Monoclinic CeMnOTe2 from first principles

This crystal was modelled from LaMnOTe2 (C2/m; itself a constructed crystal) by replacing La by Ce.

Method
VASP relaxed the cell in PBEsol, with PBE PAW potentials (O, Mn_pv, Te, Ce), a 520 eV cutoff, Gaussian smearing of 0.1 eV. A copy was also relaxed with the machine-learned potential PET-OMat-S.

Computing times, on virtual CPUs of a shared Intel Xeon server
Method | k-points | One run
PBEsol (VASP) | 9×9×4 | 6.2 min on 16 CPUs
PET-OMat-S | n/a | under 1 s on 1 CPU
One run is the wall time to compute the 10-atom cell from scratch, at fixed geometry with those k-points, plus any analysis of its bands, orbitals and charges, which differs between methods.

The formation energy's elemental references include antiferromagnetic fcc Mn. PBEsol: Without U the 4f levels lie too near the Fermi level. The density of states is a broadened average over interpolated bands, and can be 20% or more from the value at the Fermi level itself. The spins were started parallel, and another order may lie lower.

Structure
data_CeMnOTe2
_symmetry_space_group_name_H-M 'C2/m'
_symmetry_Int_Tables_number 12
_cell_length_a 11.819
_cell_length_b 3.999
_cell_length_c 8.803
_cell_angle_alpha 90
_cell_angle_beta 92.61
_cell_angle_gamma 90
loop_
_atom_site_label
_atom_site_fract_x
_atom_site_fract_y
_atom_site_fract_z
O1 0.3262 0 0.5582
Mn1 0 0 0
Mn2 0 0.5 0.5
Te1 0.0569 0 0.7089
Te2 0.6467 0 0.0378
Ce1 0.2207 0 0.327

Stability
At 0 K, PET-OMat-S finds no imaginary vibration in a supercell of 40 atoms.

Properties
Property | Method and value
Formation energy (eV/atom) | PBEsol gives −1.460
Spin moment per atom (μB) | PBEsol gives 0.88
Volume per atom (Å³) | PBEsol gives 20.78, PET-OMat-S gives 22.82
Bulk modulus (GPa) | PET-OMat-S gives 51
Density of states at E_F (states/eV per atom) | PBEsol gives 1.80

It has no band gap in PBEsol, and the states at the Fermi level are mainly Ce f.